Relaxed structures from a DFT study of interstitial B in HfO2 (P21/c)

They can include metastable forms, forms that only their symmetry keeps from distorting, and reference structures, such as a clean host or a free molecule. Many lattices were held, and may come from another functional. Learned potentials proposed many of the starting structures, and made any amorphous part.

A supercell with the defect (1 B, 32 Hf and 64 O atoms, charge -1), relaxed in r2SCAN:
97
Lattice="1.7293 0 -10.4475 9.3624 0 5.2101 -5.1136 -10.3633 0.0068" pbc="T T T"
O -1.531 -8.296 -9.484
Hf 0.396 -2.361 -9.354
Hf -2.539 -10.119 -8.964
O -0.697 -5.916 -8.689
O 4.208 -1.061 -8.606
O 0.966 -9.06 -7.958
O 1.067 -3.828 -7.941
O 1.54 -6.541 -7.729
O 1.525 -1.323 -7.721
O -1.753 -9.541 -7.047
O 3.359 -4.307 -7.021
Hf -0.015 -5.391 -6.754
Hf 5.083 -5.38 -6.762
Hf 5.097 -0.217 -6.686
Hf 2.192 -7.997 -6.314
Hf 2.181 -2.793 -6.303
Hf 7.293 -2.815 -6.321
O -1.174 -6.929 -6.067
O 3.903 -6.917 -6.063
O 3.896 -1.703 -6.003
O 5.695 -9.111 -5.363
O 0.612 -9.119 -5.321
O 0.632 -3.934 -5.333
O 5.717 -3.894 -5.345
O 1.114 -6.448 -5.111
O 6.175 -6.377 -5.147
O 1.121 -1.251 -5.102
O 6.214 -1.244 -5.109
O -2.16 -8.651 -4.445
O 2.913 -8.622 -4.408
O 2.922 -3.444 -4.393
O 8.015 -3.413 -4.413
Hf 4.654 -7.549 -4.151
Hf -0.447 -7.57 -4.13
Hf -0.46 -2.37 -4.138
Hf 4.636 -2.343 -4.096
Hf -3.349 -10.131 -3.681
Hf 1.736 -10.149 -3.659
Hf 1.759 -4.974 -3.702
Hf 6.867 -4.951 -3.715
O -1.617 -6.066 -3.417
O 3.494 -6.041 -3.442
O 3.463 -0.847 -3.377
O 8.596 -0.839 -3.441
O 0.185 -9.015 -2.7
O 5.253 -8.977 -2.709
O 0.188 -3.848 -2.721
O 5.299 -3.843 -2.729
O 0.687 -6.516 -2.504
O 5.812 -6.498 -2.521
O 0.68 -1.336 -2.494
O 5.792 -1.327 -2.508
O 2.496 -9.514 -1.783
O -2.62 -9.413 -1.823
O 2.466 -4.399 -1.794
O 7.619 -4.346 -1.811
Hf -0.874 -5.405 -1.513
Hf 4.233 -5.418 -1.536
Hf 9.349 -0.209 -1.532
Hf 4.133 -0.209 -1.371
Hf 1.332 -7.987 -1.087
Hf 6.452 -8 -1.119
Hf 1.318 -2.84 -1.1
Hf 6.467 -2.802 -1.129
O 3.148 -1.966 -0.953
O 8.224 -1.773 -0.857
O -2.053 -6.916 -0.817
O 3.075 -6.93 -0.817
O 4.883 -9.112 -0.11
O -0.195 -9.034 -0.101
O 4.921 -3.982 -0.123
O -0.259 -3.925 -0.104
O 5.382 -6.466 0.101
O 0.251 -6.415 0.107
O 0.209 -1.276 0.095
O 5.567 -1.334 0.065
B 2.943 -0.342 0.729
O 2.07 -8.651 0.822
O 2.088 -3.481 0.784
O 7.209 -3.486 0.799
Hf 3.912 -2.445 0.994
Hf 3.784 -7.573 1.084
Hf -1.373 -7.535 1.097
Hf 0.825 -10.175 1.494
Hf 0.897 -4.952 1.515
Hf 6.035 -4.994 1.517
O 2.622 -6.04 1.791
O 7.718 -0.873 1.779
O 4.415 -9.036 2.496
O 4.475 -3.867 2.499
O 4.929 -6.522 2.717
O 4.892 -1.334 2.715
O 1.585 -9.521 3.404
O 6.758 -4.332 3.429
Hf 8.451 -0.224 3.664
Hf 5.554 -7.955 4.153
O 7.275 -1.728 4.393

A supercell with the defect (1 B, 32 Hf and 64 O atoms, charge -1), relaxed in HSE06:
97
Lattice="1.7293 0 -10.4475 9.3624 0 5.2101 -5.1136 -10.3633 0.0068" pbc="T T T"
O -1.528 -8.298 -9.5
Hf 0.392 -2.36 -9.355
Hf -2.531 -10.117 -8.969
O -0.707 -5.931 -8.673
O 4.204 -1.069 -8.606
O 0.973 -9.062 -7.966
O 1.078 -3.83 -7.949
O 1.528 -6.541 -7.719
O 1.516 -1.321 -7.715
O -1.744 -9.53 -7.063
O 3.37 -4.293 -7.036
Hf -0.02 -5.391 -6.754
Hf 5.08 -5.382 -6.761
Hf 5.095 -0.214 -6.686
Hf 2.197 -7.996 -6.312
Hf 2.187 -2.794 -6.304
Hf 7.299 -2.816 -6.322
O -1.185 -6.915 -6.051
O 3.892 -6.901 -6.044
O 3.887 -1.687 -5.99
O 5.704 -9.11 -5.371
O 5.729 -3.893 -5.353
O 0.622 -9.118 -5.33
O 0.645 -3.932 -5.342
O 1.103 -6.45 -5.101
O 6.163 -6.377 -5.139
O 1.112 -1.253 -5.094
O 6.201 -1.244 -5.103
O -2.15 -8.667 -4.458
O 2.923 -8.638 -4.425
O 2.934 -3.458 -4.411
O 8.027 -3.431 -4.432
Hf -0.451 -7.568 -4.129
Hf 4.65 -7.549 -4.15
Hf -0.466 -2.369 -4.139
Hf 4.632 -2.339 -4.096
Hf -3.344 -10.132 -3.68
Hf 1.74 -10.148 -3.658
Hf 1.764 -4.973 -3.702
Hf 6.87 -4.949 -3.715
O -1.626 -6.08 -3.403
O 3.485 -6.057 -3.425
O 3.451 -0.863 -3.358
O 8.585 -0.857 -3.423
O 0.199 -9.011 -2.71
O 5.262 -8.976 -2.714
O 0.2 -3.85 -2.729
O 5.309 -3.842 -2.737
O 0.678 -6.511 -2.496
O 5.803 -6.495 -2.512
O 0.666 -1.336 -2.487
O 5.782 -1.324 -2.502
O 2.507 -9.498 -1.8
O -2.613 -9.406 -1.828
O 2.478 -4.381 -1.812
O 7.63 -4.328 -1.83
Hf -0.877 -5.406 -1.514
Hf 4.229 -5.419 -1.535
Hf 9.347 -0.209 -1.533
Hf 4.127 -0.211 -1.365
Hf 1.336 -7.989 -1.086
Hf 6.456 -8.002 -1.119
Hf 1.318 -2.842 -1.098
Hf 6.47 -2.8 -1.129
O 3.132 -1.951 -0.928
O -2.06 -6.902 -0.805
O 3.064 -6.913 -0.8
O 8.215 -1.758 -0.841
O 4.894 -9.112 -0.117
O -0.187 -9.039 -0.108
O 4.928 -3.978 -0.13
O -0.249 -3.925 -0.112
O 5.371 -6.468 0.109
O 0.239 -6.416 0.116
O 0.198 -1.277 0.102
O 5.561 -1.345 0.07
B 2.948 -0.346 0.739
O 2.079 -8.667 0.803
O 2.095 -3.5 0.77
O 7.221 -3.504 0.78
Hf 3.909 -2.446 0.994
Hf 3.779 -7.575 1.084
Hf -1.378 -7.533 1.098
Hf 0.823 -10.178 1.493
Hf 0.902 -4.953 1.516
Hf 6.04 -4.993 1.515
O 2.612 -6.058 1.809
O 7.706 -0.889 1.795
O 4.425 -9.039 2.487
O 4.486 -3.869 2.492
O 4.92 -6.521 2.725
O 4.882 -1.332 2.723
O 1.592 -9.505 3.385
O 6.77 -4.315 3.41
Hf 8.446 -0.224 3.663
Hf 5.559 -7.955 4.154
O 7.264 -1.71 4.411

A supercell with the defect (1 B, 32 Hf and 64 O atoms, charge -1), relaxed in PBEsol:
97
Lattice="1.7293 0 -10.4475 9.3624 0 5.2101 -5.1136 -10.3633 0.0068" pbc="T T T"
O -1.531 -8.301 -9.491
Hf 0.399 -2.357 -9.353
Hf -2.542 -10.113 -8.968
O -0.702 -5.921 -8.686
O 4.21 -1.052 -8.617
O 0.962 -9.058 -7.955
O 1.066 -3.828 -7.939
O 1.539 -6.543 -7.732
O 1.528 -1.323 -7.725
O -1.751 -9.542 -7.053
O 3.361 -4.307 -7.021
Hf -0.013 -5.398 -6.753
Hf 5.084 -5.385 -6.761
Hf 5.1 -0.221 -6.688
Hf 2.19 -8.002 -6.316
Hf 2.178 -2.798 -6.303
Hf 7.293 -2.822 -6.32
O -1.177 -6.931 -6.063
O 3.901 -6.917 -6.06
O 3.893 -1.701 -6.004
O 5.692 -9.112 -5.364
O 0.614 -9.122 -5.32
O 0.632 -3.935 -5.331
O 5.718 -3.896 -5.342
O 1.114 -6.448 -5.112
O 6.174 -6.378 -5.146
O 1.12 -1.251 -5.104
O 6.213 -1.245 -5.11
O -2.156 -8.656 -4.447
O 2.915 -8.623 -4.41
O 2.926 -3.445 -4.399
O 8.019 -3.415 -4.414
Hf 4.655 -7.545 -4.15
Hf -0.444 -7.566 -4.13
Hf -0.462 -2.365 -4.136
Hf 4.638 -2.337 -4.097
Hf -3.352 -10.128 -3.681
Hf 1.735 -10.145 -3.661
Hf 1.757 -4.967 -3.702
Hf 6.866 -4.948 -3.715
O -1.618 -6.068 -3.414
O 3.49 -6.041 -3.438
O 3.455 -0.855 -3.366
O 8.595 -0.841 -3.438
O 0.186 -9.014 -2.7
O 5.256 -8.98 -2.711
O 0.188 -3.848 -2.718
O 5.299 -3.842 -2.728
O 0.689 -6.515 -2.505
O 5.811 -6.501 -2.522
O 0.676 -1.337 -2.496
O 5.79 -1.326 -2.51
O 2.501 -9.513 -1.787
O -2.617 -9.409 -1.824
O 2.477 -4.383 -1.798
O 7.621 -4.35 -1.813
Hf -0.87 -5.41 -1.512
Hf 4.236 -5.423 -1.536
Hf 9.351 -0.216 -1.532
Hf 4.139 -0.203 -1.372
Hf 1.334 -7.991 -1.089
Hf 6.451 -8.006 -1.119
Hf 1.313 -2.84 -1.094
Hf 6.463 -2.808 -1.131
O 3.133 -1.939 -0.918
O 8.223 -1.777 -0.857
O -2.058 -6.914 -0.817
O 3.071 -6.925 -0.813
O 4.883 -9.113 -0.11
O -0.195 -9.025 -0.103
O 4.919 -3.983 -0.121
O -0.256 -3.923 -0.101
O 5.382 -6.467 0.1
O 0.248 -6.412 0.105
O 0.21 -1.272 0.093
O 5.575 -1.337 0.059
B 2.97 -0.329 0.724
O 2.07 -8.654 0.818
O 2.092 -3.482 0.788
O 7.209 -3.489 0.797
Hf 3.923 -2.444 1.001
Hf 3.782 -7.571 1.085
Hf -1.372 -7.534 1.095
Hf 0.808 -10.176 1.49
Hf 6.034 -4.993 1.517
Hf 0.895 -4.947 1.516
O 2.617 -6.043 1.795
O 7.71 -0.876 1.78
O 4.415 -9.037 2.496
O 4.476 -3.87 2.503
O 4.926 -6.524 2.714
O 4.892 -1.338 2.717
O 1.583 -9.523 3.4
O 6.762 -4.332 3.426
Hf 8.449 -0.228 3.662
Hf 5.551 -7.959 4.15
O 7.274 -1.728 4.397

A supercell with the defect (1 B, 32 Hf and 64 O atoms, charge -1), relaxed in RPBE:
97
Lattice="1.7293 0 -10.4475 9.3624 0 5.2101 -5.1136 -10.3633 0.0068" pbc="T T T"
O -1.57 -8.26 -9.445
Hf 0.402 -2.358 -9.354
Hf -2.536 -10.112 -8.962
O -0.668 -5.88 -8.731
O 4.21 -1.065 -8.603
O 0.942 -9.064 -7.952
O 1.054 -3.823 -7.932
O 1.554 -6.554 -7.745
O 1.54 -1.326 -7.731
O -1.77 -9.568 -7.016
O 3.335 -4.338 -6.991
Hf -0.006 -5.395 -6.759
Hf 5.083 -5.376 -6.767
Hf 5.101 -0.223 -6.682
Hf 2.19 -7.998 -6.314
Hf 2.175 -2.792 -6.3
Hf 7.29 -2.816 -6.318
O -1.149 -6.963 -6.101
O 3.924 -6.95 -6.097
O 3.912 -1.733 -6.022
O 5.677 -9.116 -5.355
O 0.601 -9.124 -5.309
O 0.616 -3.94 -5.323
O 5.701 -3.897 -5.336
O 6.185 -6.369 -5.162
O 1.13 -6.443 -5.123
O 1.133 -1.247 -5.112
O 6.232 -1.243 -5.116
O -2.179 -8.618 -4.416
O 2.893 -8.586 -4.374
O 2.899 -3.413 -4.359
O 7.991 -3.373 -4.372
Hf 4.658 -7.547 -4.152
Hf -0.442 -7.57 -4.131
Hf -0.458 -2.369 -4.138
Hf 4.639 -2.345 -4.095
Hf -3.352 -10.13 -3.681
Hf 1.734 -10.148 -3.658
Hf 1.753 -4.972 -3.701
Hf 6.869 -4.955 -3.718
O 3.514 -6.005 -3.476
O 8.621 -0.8 -3.477
O -1.595 -6.034 -3.446
O 3.485 -0.816 -3.406
O 0.167 -9.016 -2.688
O 5.239 -8.976 -2.7
O 0.171 -3.844 -2.709
O 5.289 -3.843 -2.722
O 0.702 -6.522 -2.514
O 5.824 -6.502 -2.533
O 0.695 -1.338 -2.505
O 5.805 -1.332 -2.516
O -2.642 -9.442 -1.798
O 2.449 -4.424 -1.764
O 7.598 -4.392 -1.779
O 2.475 -9.549 -1.749
Hf -0.872 -5.407 -1.51
Hf 4.237 -5.417 -1.539
Hf 9.353 -0.209 -1.534
Hf 4.144 -0.205 -1.375
Hf 1.331 -7.985 -1.086
Hf 6.451 -7.997 -1.12
Hf 1.317 -2.834 -1.095
Hf 6.469 -2.809 -1.134
O 3.163 -1.971 -0.976
O 3.098 -6.963 -0.851
O 8.249 -1.812 -0.896
O -2.039 -6.956 -0.846
O 4.869 -9.115 -0.101
O -0.205 -9.028 -0.094
O 4.91 -3.985 -0.118
O -0.272 -3.924 -0.094
O 5.585 -1.323 0.05
O 5.398 -6.461 0.09
O 0.261 -6.412 0.096
O 0.231 -1.267 0.085
B 2.969 -0.314 0.748
O 2.078 -3.457 0.806
O 7.189 -3.457 0.83
O 2.049 -8.619 0.856
Hf 3.918 -2.437 0.993
Hf 3.786 -7.573 1.082
Hf -1.383 -7.548 1.093
Hf 0.814 -10.176 1.493
Hf 0.892 -4.952 1.512
Hf 6.03 -4.995 1.517
O 7.736 -0.842 1.747
O 2.641 -6.009 1.757
O 4.398 -9.031 2.506
O 4.46 -3.862 2.506
O 4.942 -6.528 2.705
O 4.907 -1.342 2.71
O 1.56 -9.557 3.437
O 6.733 -4.369 3.467
Hf 8.452 -0.226 3.661
Hf 5.543 -7.958 4.151
O 7.301 -1.766 4.361
